Relaxed point defects in Ca2TiO4 (Pbca)

Each is one defect in a periodic cell, named by the atoms that it adds and removes. Nearby atoms may have rearranged, and its site needn't be the most stable one. Unless it was free, the lattice is the bulk crystal's, which may come from another functional.

O in place of one Ca atom (Ca31O65Ti16, charge -2), loosely relaxed in r2SCAN:
112
Lattice="-10.835 0 0 0 0 11.8822 -5.4175 10.78 0" pbc="T T T"
Ti -8.152 2.689 0.026
Ti -2.701 2.674 0.038
O -11.95 3.812 0.017
O -9.711 1.554 0.146
Ti -10.832 5.333 0.146
Ti -5.422 5.368 0.069
O -9.279 9.631 0.139
O -4.264 1.564 0.162
O -9.65 6.941 0.192
O -14.74 9.668 0.167
O -9.247 4.289 0.301
O -3.823 4.259 0.264
O -4.294 6.965 0.301
O -0.537 0.022 1.742
Ca -8.074 0.101 1.798
Ca -2.867 0.102 1.831
Ca -5.512 2.765 1.784
Ca -13.501 5.596 1.799
Ca -8.028 5.579 1.807
Ca -10.94 8.146 1.781
O -13.299 8.099 1.944
O -7.815 8.113 1.932
Ca -5.4 8.523 1.868
O -11.005 10.743 1.917
Ca -10.923 2.314 1.967
O -2.462 2.454 1.983
O -7.869 2.565 1.965
O -5.723 5.206 1.967
O -11.142 5.641 1.99
O -10.238 0.008 2.691
O -5.188 2.646 4.023
O -10.535 3.03 4.039
O -2.999 5.241 3.996
O -8.372 5.342 4.014
O -5.077 7.807 3.98
O -10.589 8.086 4.022
O -13.327 10.675 4.029
O -8.567 10.663 4.039
Ca -5.492 0.114 4.221
Ca -2.846 2.837 4.197
Ca -8.167 2.868 4.214
Ca -10.751 5.445 4.214
Ca -5.363 5.461 4.198
Ca -8.238 8.21 4.207
Ca -13.582 8.265 4.184
O -1.586 1.589 5.737
O -12.42 6.944 5.724
O -6.971 6.943 5.74
O -6.657 9.554 5.746
O -6.969 1.58 5.827
O -12.009 4.268 5.834
O -6.571 4.257 5.788
Ti -5.424 8.091 5.826
Ti -8.166 0.006 5.883
Ti -10.848 2.664 5.876
O -11.982 9.602 5.906
Ti -8.109 10.77 5.878
Ti -5.43 2.68 6.012
Ti -8.128 5.387 6.009
Ti -2.717 5.394 5.966
Ti -10.846 8.082 5.987
O -9.616 1.224 6.1
O -9.69 6.529 6.138
O -14.701 9.247 6.077
O -4.276 1.152 6.182
O -3.866 3.834 6.188
O -9.257 3.873 6.225
O -4.272 6.523 6.157
O -9.309 9.229 6.226
Ca -5.476 10.643 7.563
Ca -8.115 2.499 7.739
Ca -2.601 2.538 7.711
Ca -10.922 5.254 7.716
Ca -5.461 5.267 7.723
Ca -13.533 7.964 7.687
Ca -7.967 8.003 7.685
Ca -10.912 10.63 7.703
O -7.86 0.058 7.9
O -2.4 0.082 7.889
O -11.099 2.77 7.884
O -5.727 2.807 7.938
O -13.288 5.506 7.915
O -7.807 5.551 7.931
O -11.155 8.032 7.941
O -5.617 8.161 7.878
O -10.456 0.126 9.792
O -5.164 0.113 9.92
O -8.424 8.108 9.914
O -8.439 2.852 9.975
O -2.946 2.875 9.961
O -10.622 5.349 9.997
O -5.105 5.437 9.984
O -13.859 8.139 9.954
Ca -5.325 2.595 10.131
Ca -10.798 2.712 10.117
Ca -8.235 5.277 10.144
Ca -2.759 5.25 10.13
Ca -10.779 7.834 10.142
Ca -5.363 7.829 10.094
Ca -13.534 10.6 10.097
Ca -8.255 10.601 10.078
O -1.561 1.148 11.53
O -6.565 9.242 11.512
Ti -10.836 0.005 11.586
O -6.988 1.143 11.684
O -6.554 3.815 11.702
O -6.969 6.521 11.692
O -12.408 6.553 11.682
O -12.001 9.234 11.661
Ti -13.579 8.066 11.874
Ti -8.113 8.083 11.873
Ti -10.856 10.764 11.867

O in place of one Ca atom (Ca31O65Ti16, charge -4), loosely relaxed in r2SCAN:
112
Lattice="-10.835 0 0 0 0 11.8822 -5.4175 10.78 0" pbc="T T T"
O -4.26 1.575 0.045
Ti -8.108 2.701 0.023
Ti -2.712 2.664 0.008
Ti -13.559 8.033 0.029
O -11.933 3.809 0.096
Ti -10.808 5.335 0.09
Ti -5.442 5.355 0.076
O -9.651 6.973 0.133
O -9.233 9.666 0.136
O -9.63 1.514 0.249
O -3.829 4.271 0.246
O -4.302 6.937 0.229
O -9.206 4.288 0.283
O -14.688 9.62 0.309
Ca -8.057 0.232 1.773
Ca -5.364 2.731 1.76
Ca -13.373 5.485 1.778
Ca -8.11 5.655 1.789
Ca -10.897 8.142 1.787
Ca -5.509 8.324 1.821
O -5.851 10.704 1.848
O -5.557 0.064 1.886
Ca -2.755 0.059 1.852
O -7.693 2.605 1.904
O -13.233 7.865 1.922
O -7.879 8.077 1.946
Ca -10.993 2.268 1.978
O -2.615 2.456 1.971
O -5.768 5.255 1.957
O -11.028 5.718 1.956
O -11.196 3.286 3.839
O -13.262 10.281 3.787
O -5.243 2.78 4.024
O -2.938 5.307 3.993
O -8.414 5.415 3.979
O -5.149 7.787 3.954
O -10.617 8.136 4.03
O -8.57 10.597 4.036
Ca -7.847 3.059 4.097
O -9.468 1.477 4.193
Ca -2.725 2.955 4.218
Ca -5.262 5.427 4.217
Ca -13.573 8.07 4.17
Ca -8.269 8.186 4.231
Ca -10.913 10.749 4.218
Ca -10.874 5.514 4.253
Ti -8.437 0.203 5.418
Ti -10.675 2.488 5.478
O -7.049 1.494 5.69
O -1.551 1.55 5.673
O -6.609 4.261 5.781
O -12.396 6.912 5.766
O -7 6.907 5.78
Ti -5.403 8.102 5.815
O -6.699 9.513 5.775
Ti -2.675 0.01 5.874
Ti -8.177 5.407 5.947
O -14.762 9.298 5.933
O -12.07 9.576 5.921
Ti -5.413 2.67 6.016
O -9.318 3.787 5.975
O -12.089 4.193 5.977
Ti -10.887 8.156 6.039
O -4.322 1.136 6.111
Ti -13.491 5.409 6.114
O -9.723 6.516 6.143
O -4.285 6.539 6.147
O -9.322 9.237 6.225
O -3.937 3.852 6.256
O -9.736 1.135 6.491
Ca -8.28 2.384 7.718
Ca -2.355 2.614 7.658
Ca -10.819 5.083 7.731
Ca -5.56 5.326 7.668
Ca -8.018 8 7.66
Ca -13.489 8.313 7.667
Ca -5.476 10.558 7.721
Ca -11.103 10.745 7.686
O -2.379 0.136 7.872
O -5.874 2.678 7.888
O -7.947 5.466 7.908
O -5.643 8.134 7.884
O -13.259 5.541 7.973
O -11.142 8.118 7.961
O -11.003 2.82 8.073
O -13.339 10.723 8.076
O -5.109 0.084 9.897
O -2.917 2.887 9.939
O -5.168 5.436 9.923
O -8.397 8.166 9.898
O -10.561 0.059 9.962
O -8.428 2.812 9.989
O -10.545 5.378 10.015
O -13.87 8.157 9.978
Ca -5.327 2.579 10.06
Ca -8.19 5.214 10.133
Ca -2.838 5.29 10.122
Ca -10.811 7.85 10.118
Ca -5.352 7.848 10.095
Ca -8.206 10.665 10.063
Ca -10.779 2.571 10.212
Ca -13.664 10.617 10.194
O -6.958 1.133 11.636
O -1.546 1.164 11.627
O -6.509 3.802 11.642
O -12.394 6.509 11.617
O -6.528 9.167 11.61
O -6.985 6.512 11.69
O -11.971 9.212 11.708
Ti -8.141 8.095 11.819
Ti -10.842 10.765 11.824
Ti -5.44 10.713 11.868

O in place of one Ca atom (Ca31O65Ti16, charge +1, atomic moments summing to 0.9 μB), loosely relaxed in r2SCAN:
112
Lattice="-10.835 0 0 0 0 11.8822 -5.4175 10.78 0" pbc="T T T"
Ti -5.416 5.364 0.006
Ti -8.106 8.115 0.004
Ti -2.68 2.676 0.065
O -14.684 9.674 0.141
Ti -10.809 10.779 0.067
O -9.294 4.245 0.224
O -4.237 6.905 0.162
O -9.65 6.965 0.161
O -9.72 1.516 0.281
O -4.248 1.533 0.257
O -3.865 4.201 0.262
O -9.25 9.665 0.261
Ca -8.066 0.147 1.647
Ca -2.509 0.072 1.786
Ca -5.526 2.831 1.772
Ca -10.826 2.945 1.794
Ca -13.477 5.549 1.767
Ca -8.078 5.576 1.779
Ca -5.448 8.039 1.805
Ca -10.933 8.163 1.784
O -11.105 5.407 1.934
O -5.717 5.37 1.942
O -13.321 8.027 1.938
O -2.316 2.544 1.964
O -7.884 2.603 1.967
O -7.809 8.022 1.953
O -11.215 10.696 1.966
O -5.391 10.519 2.497
O -10.322 0.137 3.694
O -14.385 10.648 3.814
O -8.477 10.685 3.941
O -5.116 2.742 3.964
O -10.541 2.935 4.015
O -2.984 5.345 3.995
O -8.392 5.404 4.029
O -5.137 7.813 4.026
O -10.556 7.926 3.99
Ca -5.331 0.148 4.172
Ca -2.754 2.849 4.183
Ca -8.195 2.988 4.198
Ca -5.363 5.429 4.218
Ca -10.775 5.478 4.225
Ca -13.651 8.057 4.204
Ca -8.21 8.126 4.196
O -12.161 9.603 5.437
O -6.99 1.475 5.513
Ti -2.673 0.004 5.791
O -1.549 1.534 5.759
O -12.07 4.201 5.785
O -6.661 4.185 5.785
O -12.395 6.896 5.795
O -6.965 6.904 5.829
O -6.696 9.522 5.761
Ti -10.826 2.653 5.88
Ti -5.445 2.672 5.911
Ti -10.884 8.111 5.918
Ti -5.421 8.087 5.897
O -4.247 1.185 6.048
Ti -8.161 5.435 6.033
Ti -2.726 5.357 5.969
O -9.396 9.305 6.081
Ti -13.548 10.775 6.08
O -9.589 1.238 6.212
O -9.353 3.926 6.189
O -3.94 3.86 6.15
O -4.252 6.546 6.189
O -9.693 6.608 6.229
O -14.725 9.261 6.176
Ca -5.586 10.677 7.556
Ca -2.642 2.549 7.681
Ca -8.085 2.655 7.691
Ca -10.937 5.2 7.681
Ca -5.486 5.244 7.691
Ca -13.568 7.863 7.709
Ca -8.012 8.129 7.673
Ca -10.721 10.676 7.692
O -7.686 0.094 7.841
O -2.532 0.036 7.877
O -5.728 2.651 7.862
O -11.147 2.77 7.888
O -13.298 5.423 7.929
O -7.826 5.413 7.943
O -5.674 8.178 7.912
O -11.224 8.314 7.852
O -10.46 0.117 9.803
O -10.551 5.441 9.93
O -5.127 5.384 9.949
O -13.833 8.177 9.936
O -5.177 0.063 9.969
O -2.961 2.675 9.981
O -8.438 2.767 9.961
O -8.356 8.26 9.961
Ca -5.346 2.548 10.121
Ca -10.782 2.696 10.085
Ca -2.77 5.202 10.146
Ca -8.195 5.264 10.137
Ca -5.377 7.88 10.107
Ca -10.761 7.978 10.072
Ca -13.395 10.576 10.059
Ca -8.267 10.742 10.116
Ti -10.743 0.01 11.565
O -1.488 1.1 11.724
O -6.97 1.157 11.686
O -6.59 3.834 11.703
O -12 3.868 11.713
O -12.378 6.557 11.662
O -6.941 6.567 11.662
O -11.976 9.225 11.689
O -6.487 9.289 11.827
Ti -8.134 2.694 11.879
Ti -10.829 5.425 11.876
Ti -13.541 8.08 11.859

O in place of one Ca atom (Ca31O65Ti16, charge -1, atomic moments summing to 0.9 μB), loosely relaxed in r2SCAN:
112
Lattice="-10.835 0 0 0 0 11.8822 -5.4175 10.78 0" pbc="T T T"
Ti -8.156 2.68 0.048
Ti -2.713 2.683 0.017
Ti -10.837 5.389 0.043
Ti -5.434 5.367 0.018
Ti -8.119 8.107 0
Ti -10.859 10.774 0.002
O -4.278 1.556 0.2
O -3.855 4.238 0.214
O -9.67 6.95 0.206
O -4.27 6.935 0.208
O -9.267 9.647 0.177
O -14.724 9.674 0.239
O -9.74 1.556 0.253
O -9.286 4.252 0.28
Ca -8.058 0.119 1.814
Ca -2.827 0.182 1.827
Ca -10.928 2.844 1.826
Ca -5.494 2.824 1.786
Ca -13.513 5.548 1.785
Ca -8.056 5.567 1.794
Ca -10.921 8.198 1.783
Ca -5.435 8.214 1.792
O -5.704 5.302 1.944
O -13.273 8.028 1.931
O -7.806 8.058 1.946
O -11.058 10.708 1.929
O -0.436 0.093 2.005
O -7.84 2.594 1.974
O -2.45 2.594 1.968
O -11.159 5.399 1.952
O -15.787 10.453 2.929
O -5.184 2.67 4.014
O -10.523 2.978 4.005
O -8.38 5.343 4.006
O -2.985 5.263 4
O -5.096 7.806 3.971
O -10.585 8.043 4.006
O -13.376 10.684 4.011
O -8.57 10.687 4.017
Ca -5.485 0.139 4.224
Ca -2.83 2.844 4.208
Ca -8.163 2.86 4.227
Ca -10.76 5.475 4.213
Ca -5.348 5.463 4.208
Ca -13.6 8.229 4.175
Ca -8.226 8.209 4.202
O -1.578 1.582 5.732
O -12.407 6.941 5.734
O -6.97 6.94 5.748
O -6.645 9.57 5.732
O -6.955 1.567 5.816
Ti -10.84 2.658 5.844
O -12.008 4.252 5.814
O -6.583 4.251 5.779
Ti -5.426 8.101 5.841
Ti -8.17 -0.001 5.88
O -11.982 9.608 5.872
Ti -8.106 10.777 5.863
Ti -5.427 2.683 6.012
Ti -8.134 5.392 5.994
Ti -2.713 5.398 5.971
Ti -10.841 8.09 5.972
O -9.615 1.216 6.079
O -9.685 6.54 6.14
O -14.694 9.237 6.069
O -4.267 1.163 6.172
O -3.872 3.846 6.192
O -9.274 3.875 6.214
O -4.261 6.533 6.161
O -9.302 9.239 6.193
Ca -5.476 10.667 7.569
Ca -8.121 2.495 7.714
Ca -2.591 2.534 7.688
Ca -10.9 5.241 7.695
Ca -5.479 5.268 7.696
Ca -13.515 7.982 7.683
Ca -7.99 8.016 7.684
Ca -10.914 10.637 7.688
O -7.88 0.053 7.894
O -2.399 0.076 7.888
O -11.082 2.733 7.882
O -5.737 2.8 7.937
O -13.266 5.489 7.924
O -7.819 5.543 7.929
O -11.133 8.083 7.933
O -5.634 8.181 7.87
O -10.496 0.125 9.868
O -5.172 0.101 9.932
O -8.387 8.175 9.946
O -8.434 2.779 9.985
O -2.961 2.751 9.956
O -10.546 5.386 9.968
O -5.131 5.433 9.953
O -13.872 8.185 9.954
Ca -5.35 2.572 10.127
Ca -10.771 2.666 10.096
Ca -8.189 5.23 10.127
Ca -2.78 5.231 10.121
Ca -10.756 7.9 10.118
Ca -5.383 7.86 10.08
Ca -13.529 10.612 10.092
Ca -8.251 10.669 10.09
Ti -10.814 0.004 11.66
O -7.002 1.131 11.707
O -1.569 1.096 11.709
O -11.989 3.833 11.741
O -6.581 3.822 11.704
O -12.396 6.546 11.653
O -6.972 6.53 11.681
O -11.989 9.224 11.672
O -6.518 9.227 11.667
Ti -13.565 8.079 11.869

O in place of one Ca atom (Ca31O65Ti16, charge -3, atomic moments summing to 0.9 μB), loosely relaxed in r2SCAN:
112
Lattice="-10.835 0 0 0 0 11.8822 -5.4175 10.78 0" pbc="T T T"
Ti -2.725 2.648 0.007
Ti -8.12 2.671 0.045
Ti -5.43 5.36 0.043
Ti -13.548 8.055 0.005
O -4.285 1.564 0.065
O -11.951 3.803 0.082
Ti -10.818 5.318 0.115
O -9.634 6.945 0.137
O -9.24 9.655 0.144
O -9.659 1.537 0.245
O -3.826 4.261 0.245
O -4.275 6.944 0.241
O -14.667 9.645 0.24
O -9.221 4.274 0.308
Ca -2.714 0.013 1.841
Ca -8.071 0.167 1.815
Ca -5.365 2.779 1.763
Ca -13.43 5.548 1.788
Ca -8.062 5.639 1.779
Ca -10.895 8.15 1.776
Ca -5.486 8.317 1.823
O -5.808 10.697 1.821
Ca -11.073 2.294 1.922
O -7.679 2.56 1.915
O -13.256 7.986 1.942
O -7.85 8.086 1.938
O -11.044 10.759 1.897
O -2.639 2.413 1.96
O -5.727 5.268 1.955
O -11.073 5.735 1.952
O -11.346 3.398 3.834
O -9.898 1.928 3.917
O -5.243 2.73 4.03
O -2.955 5.302 4.02
O -8.407 5.412 3.974
O -5.124 7.81 3.99
O -10.597 8.113 4.035
O -13.393 10.538 3.997
O -8.57 10.607 4.035
Ca -7.856 2.964 4.122
Ca -5.487 0.045 4.204
Ca -2.82 2.902 4.198
Ca -5.286 5.445 4.218
Ca -10.857 5.589 4.226
Ca -13.589 8.165 4.181
Ca -8.232 8.193 4.212
Ti -10.77 2.577 5.523
O -1.574 1.554 5.686
O -12.407 6.93 5.748
O -6.997 1.542 5.785
O -6.608 4.255 5.766
O -7 6.909 5.785
O -6.659 9.536 5.774
Ti -8.195 0.005 5.851
Ti -8.153 5.392 5.927
Ti -5.405 8.092 5.872
O -11.987 9.592 5.909
Ti -8.084 10.772 5.868
Ti -5.416 2.657 6.046
O -9.332 3.809 5.963
O -12.066 4.181 6.005
Ti -10.839 8.103 6.029
O -4.308 1.13 6.131
Ti -13.506 5.388 6.074
O -14.697 9.19 6.073
O -9.646 1.132 6.232
O -3.904 3.843 6.247
O -9.72 6.506 6.152
O -4.291 6.501 6.188
O -9.296 9.211 6.228
Ca -8.28 2.492 7.697
Ca -2.398 2.586 7.665
Ca -10.804 5.076 7.732
Ca -5.558 5.267 7.699
Ca -13.483 8.037 7.707
Ca -8.004 7.974 7.681
Ca -10.956 10.65 7.706
Ca -5.486 10.686 7.668
O -2.407 0.131 7.873
O -5.829 2.771 7.913
O -7.96 5.415 7.904
O -5.667 8.134 7.891
O -13.312 10.766 7.909
O -10.952 2.696 7.973
O -13.232 5.567 7.964
O -11.128 8.106 7.954
O -10.522 0.083 9.917
O -5.136 0.089 9.899
O -2.92 2.861 9.929
O -5.13 5.441 9.937
O -8.414 8.161 9.898
O -8.421 2.789 9.985
O -10.58 5.335 10.011
O -13.857 8.166 9.957
Ca -5.347 2.561 10.083
Ca -8.211 5.19 10.15
Ca -2.795 5.251 10.13
Ca -10.796 7.812 10.125
Ca -5.341 7.861 10.093
Ca -13.627 10.617 10.111
Ca -8.216 10.657 10.073
Ca -10.775 2.565 10.184
O -6.989 1.1 11.644
O -1.547 1.159 11.613
O -12.399 6.519 11.635
O -6.533 9.181 11.583
O -6.526 3.809 11.655
O -6.969 6.517 11.672
O -11.95 9.188 11.666
Ti -8.138 8.088 11.814
Ti -5.422 10.715 11.838
Ti -10.858 10.754 11.846

O in place of one Ti atom (Ca32O65Ti15, charge -2), loosely relaxed in r2SCAN:
112
Lattice="-10.835 0 0 0 0 11.8822 -5.4175 10.78 0" pbc="T T T"
Ti -2.728 2.654 0.034
Ti -5.39 5.403 0.045
Ti -10.872 10.767 0.048
O -9.193 4.349 0.124
Ti -10.852 5.302 0.072
Ti -13.536 8.087 0.135
O -9.219 9.733 0.113
O -9.582 1.637 0.211
O -4.316 1.596 0.178
O -3.824 4.337 0.189
O -4.294 7.033 0.268
O -9.64 6.969 0.379
O -14.396 9.635 0.428
Ca -2.505 0.08 1.745
Ca -8.014 5.396 1.748
Ca -5.348 8.691 1.699
Ca -8.205 0.389 1.797
Ca -11.011 2.412 1.77
Ca -5.489 2.842 1.753
Ca -13.431 5.453 1.802
Ca -10.914 8.241 1.806
O -7.641 8.407 1.79
O -2.522 2.678 1.985
O -7.811 2.791 1.986
O -11.088 5.24 1.976
O -5.691 5.238 1.961
O -13.143 7.808 2.043
O -11.158 10.709 1.966
O -0.303 0.103 2.255
O -5.177 2.616 4.026
O -3.013 5.212 4.026
O -8.398 5.351 4.002
O -10.452 7.98 4.009
O -5.112 8.061 3.958
O -8.51 10.736 4.025
O -13.768 10.752 4.043
O -10.489 2.643 4.067
Ca -5.349 5.554 4.141
Ca -8.114 8.304 4.077
Ca -5.428 0.204 4.175
Ca -2.835 2.794 4.203
Ca -8.14 2.909 4.201
Ca -10.728 5.47 4.172
Ca -13.593 8.282 4.172
Ca -10.693 0.129 4.329
O -6.553 4.286 5.721
O -12.41 6.944 5.678
O -6.999 6.983 5.678
O -11.981 9.624 5.731
O -6.613 9.616 5.745
O -1.54 1.526 5.753
O -6.988 1.568 5.79
O -11.975 4.234 5.788
Ti -2.758 0.004 5.924
Ti -13.527 5.391 5.93
Ti -10.805 8.049 5.934
Ti -5.418 8.065 5.897
Ti -8.094 -0.001 5.997
Ti -10.806 2.694 5.966
Ti -5.433 2.72 5.998
Ti -8.108 5.428 5.978
O -4.276 6.522 6.096
O -14.724 9.255 6.128
O -4.296 1.145 6.19
O -9.255 3.849 6.205
O -3.856 3.823 6.198
O -9.721 6.485 6.195
O -9.273 9.2 6.179
O -9.662 1.147 6.255
Ca -5.564 10.585 7.645
Ca -8.107 2.501 7.741
Ca -2.608 2.56 7.708
Ca -5.433 5.246 7.718
Ca -13.485 7.966 7.708
Ca -10.899 10.565 7.729
Ca -10.9 5.192 7.765
Ca -8.017 8.007 7.769
O -5.649 8.103 7.844
O -7.825 0.01 7.931
O -2.465 0.072 7.895
O -5.769 2.83 7.895
O -13.263 5.497 7.883
O -7.766 5.545 7.876
O -11.17 8.144 7.861
O -11.114 2.724 7.951
O -15.906 10.753 9.842
O -5.277 0.156 9.922
O -8.4 2.773 9.916
O -3.049 2.759 9.899
O -5.063 5.483 9.925
O -8.664 7.881 9.926
O -10.575 5.482 9.957
O -13.727 8.145 9.967
Ca -2.961 0.162 10.131
Ca -5.413 2.592 10.135
Ca -2.718 5.201 10.146
Ca -8.217 5.34 10.115
Ca -10.949 7.806 10.114
Ca -5.196 7.776 10.054
Ca -10.816 2.346 10.262
Ca -13.544 10.575 10.256
O -6.81 9.292 10.534
O -5.559 9.968 10.961
O -6.953 1.191 11.745
O -1.644 1.228 11.696
O -11.958 3.809 11.691
O -6.538 3.922 11.653
O -12.345 6.484 11.714
O -6.932 6.639 11.681
O -11.87 9.17 11.707
Ti -8.176 2.72 11.838
Ti -8.231 8.064 11.791

O in place of one Ti atom (Ca32O65Ti15, charge -4), loosely relaxed in r2SCAN:
112
Lattice="-10.835 0 0 0 0 11.8822 -5.4175 10.78 0" pbc="T T T"
Ti -5.397 0.025 0.149
Ti -10.837 5.336 0.074
Ti -13.526 8.092 0.105
Ti -8.094 8.064 0.055
O -14.586 9.578 0.097
O -9.597 1.644 0.231
O -4.339 1.598 0.24
O -9.205 4.33 0.203
O -3.845 4.334 0.204
O -4.325 7.028 0.246
O -9.765 6.937 0.313
O -9.296 9.661 0.346
Ca -2.334 0.084 1.674
Ca -8.358 0.256 1.688
Ca -5.466 2.957 1.744
Ca -5.419 8.58 1.706
Ca -10.978 2.565 1.761
Ca -13.502 5.48 1.797
Ca -8.001 5.488 1.784
Ca -10.878 8.268 1.791
O -7.801 2.725 1.99
O -2.477 2.673 1.977
O -11.166 5.136 1.987
O -5.678 5.295 1.984
O -13.229 7.955 2.019
O -7.81 7.968 2.018
O -11.29 10.684 1.984
O -0.166 0.067 2.263
O -8.565 10.722 3.945
O -5.163 2.704 4.016
O -3.016 5.253 4.049
O -10.526 7.866 4.002
O -5.076 8.036 4.019
O -13.741 10.761 4.031
Ca -5.522 0.3 4.127
O -10.508 2.656 4.085
O -8.436 5.287 4.055
Ca -2.824 2.813 4.181
Ca -8.169 2.865 4.179
Ca -10.772 5.452 4.161
Ca -5.359 5.58 4.159
Ca -8.197 8.196 4.165
Ca -13.586 8.307 4.184
Ca -10.635 0.118 4.334
O -6.983 1.606 5.733
O -6.993 6.949 5.731
O -12.442 6.957 5.722
O -11.947 9.621 5.672
O -6.65 9.599 5.66
O -1.54 1.481 5.756
O -11.973 4.24 5.783
O -6.547 4.305 5.764
Ti -8.228 10.765 5.806
Ti -10.844 8.038 5.92
Ti -10.818 2.698 5.993
Ti -5.455 2.743 5.996
Ti -8.141 5.394 5.999
Ti -2.715 5.376 5.97
Ti -5.431 8.077 5.958
Ti -13.475 10.773 6.025
O -4.31 1.157 6.089
O -9.279 9.164 6.103
O -3.837 3.816 6.215
O -9.731 6.469 6.198
O -4.286 6.526 6.181
O -14.704 9.271 6.159
O -9.622 1.162 6.254
O -9.26 3.818 6.28
Ca -5.752 10.71 7.522
Ca -13.465 7.937 7.719
Ca -10.678 10.532 7.743
Ca -8.105 2.428 7.788
Ca -2.691 2.486 7.752
Ca -10.905 5.171 7.798
Ca -5.496 5.305 7.777
Ca -8.077 7.966 7.769
O -7.563 0.044 7.855
O -2.676 0.017 7.852
O -11.198 2.699 7.932
O -5.737 2.804 7.902
O -13.236 5.494 7.892
O -7.814 5.548 7.913
O -11.109 8.151 7.868
O -5.73 8.185 7.871
O -9.829 0.016 9.241
O -5.81 10.69 9.736
O -3.124 2.836 9.91
O -8.382 2.857 9.932
O -5.1 5.543 9.941
O -13.639 8.032 9.929
O -5.195 0.031 9.98
O -10.564 5.554 9.955
O -8.514 8.154 9.972
Ca -8.237 5.268 10.148
Ca -2.761 5.309 10.148
Ca -10.778 2.102 10.243
Ca -5.413 2.503 10.162
Ca -10.825 7.869 10.172
Ca -5.161 8.472 10.215
Ca -13.225 10.476 10.16
Ca -8.165 10.551 10.203
O -11.928 3.757 11.6
O -6.969 1.156 11.705
O -1.701 1.2 11.663
O -6.505 3.867 11.665
O -7.063 6.471 11.713
O -11.921 9.168 11.73
Ti -2.697 2.691 11.833
Ti -5.407 5.459 11.83
O -12.42 6.435 11.784
O -6.701 9.193 11.78
Ti -8.158 2.713 11.871

O in place of one Ti atom (Ca32O65Ti15, charge -1, atomic moments summing to 0.9 μB), loosely relaxed in r2SCAN:
112
Lattice="-10.835 0 0 0 0 11.8822 -5.4175 10.78 0" pbc="T T T"
Ti -10.852 5.3 0.024
Ti -13.534 8.047 0.042
Ti -8.238 8.047 0.025
Ti -5.454 -0.001 0.14
O -9.222 4.335 0.116
Ti -5.402 5.388 0.064
O -4.349 1.597 0.202
O -9.631 1.665 0.18
O -3.849 4.321 0.209
O -4.288 6.988 0.212
O -9.23 9.735 0.221
O -14.503 9.602 0.251
O -9.655 6.977 0.394
Ca -2.381 0.108 1.737
Ca -5.292 8.582 1.737
Ca -8.399 0.329 1.762
Ca -10.951 2.566 1.784
Ca -5.556 2.822 1.764
Ca -8.041 5.34 1.766
Ca -13.439 5.455 1.793
Ca -10.993 8.221 1.809
O -7.594 8.396 1.827
O -2.45 2.645 1.946
O -11.096 5.218 1.95
O -7.896 2.783 1.992
O -5.718 5.255 1.967
O -13.258 7.881 1.999
O -11.245 10.675 1.987
O -0.155 0.079 2.208
O -5.165 2.613 4.011
O -2.989 5.227 4.022
O -8.411 5.327 4.01
O -10.479 7.967 3.987
O -5.109 8.003 3.978
O -13.808 10.746 4.041
O -8.459 10.762 3.999
O -10.527 2.668 4.082
Ca -8.13 8.286 4.086
Ca -5.403 0.184 4.172
Ca -2.813 2.781 4.179
Ca -8.176 2.872 4.22
Ca -10.745 5.451 4.172
Ca -5.336 5.532 4.156
Ca -13.607 8.263 4.183
Ca -10.73 0.176 4.317
O -6.563 4.268 5.731
O -12.408 6.944 5.692
O -7.007 6.973 5.688
O -11.987 9.613 5.722
O -6.602 9.616 5.72
O -6.974 1.544 5.772
O -1.54 1.53 5.775
O -11.971 4.244 5.81
Ti -13.528 5.38 5.945
Ti -10.808 8.048 5.918
Ti -5.423 8.052 5.899
Ti -8.163 10.779 5.912
Ti -10.819 2.704 6.002
Ti -5.428 2.705 5.973
Ti -8.12 5.419 5.971
Ti -13.528 10.769 5.962
O -4.281 6.513 6.127
O -14.727 9.241 6.133
O -9.271 9.206 6.125
O -4.28 1.138 6.175
O -9.662 1.151 6.249
O -9.256 3.841 6.23
O -3.855 3.819 6.183
O -9.724 6.485 6.179
Ca -5.552 10.563 7.622
Ca -8.087 2.477 7.726
Ca -2.643 2.53 7.726
Ca -5.452 5.216 7.705
Ca -13.451 7.96 7.682
Ca -8.052 8.002 7.748
Ca -10.908 10.596 7.708
Ca -10.894 5.227 7.772
O -2.45 0.023 7.905
O -5.75 2.788 7.882
O -13.257 5.495 7.891
O -7.784 5.56 7.884
O -5.695 8.143 7.858
O -11.111 8.156 7.866
O -13.245 10.777 7.914
O -11.137 2.736 7.97
O -15.776 10.758 9.849
O -5.317 0.093 9.943
O -8.363 2.782 9.91
O -3.118 2.813 9.905
O -5.134 5.45 9.921
O -13.741 8.094 9.929
O -10.491 5.561 9.962
Ca -5.216 7.73 10.028
O -8.524 8.164 9.996
Ca -5.436 2.563 10.134
Ca -2.775 5.212 10.133
Ca -8.138 5.272 10.118
Ca -10.851 7.878 10.118
Ca -8.416 10.746 10.125
Ca -10.802 2.398 10.235
Ca -13.377 10.558 10.206
O -6.498 9.448 10.843
O -5.479 10.376 11.072
O -1.699 1.212 11.577
O -11.978 3.825 11.629
O -6.565 3.917 11.682
O -12.355 6.494 11.708
O -6.948 6.654 11.674
O -11.91 9.171 11.712
O -6.975 1.185 11.788
Ti -8.185 2.692 11.839
Ti -2.749 2.644 11.872
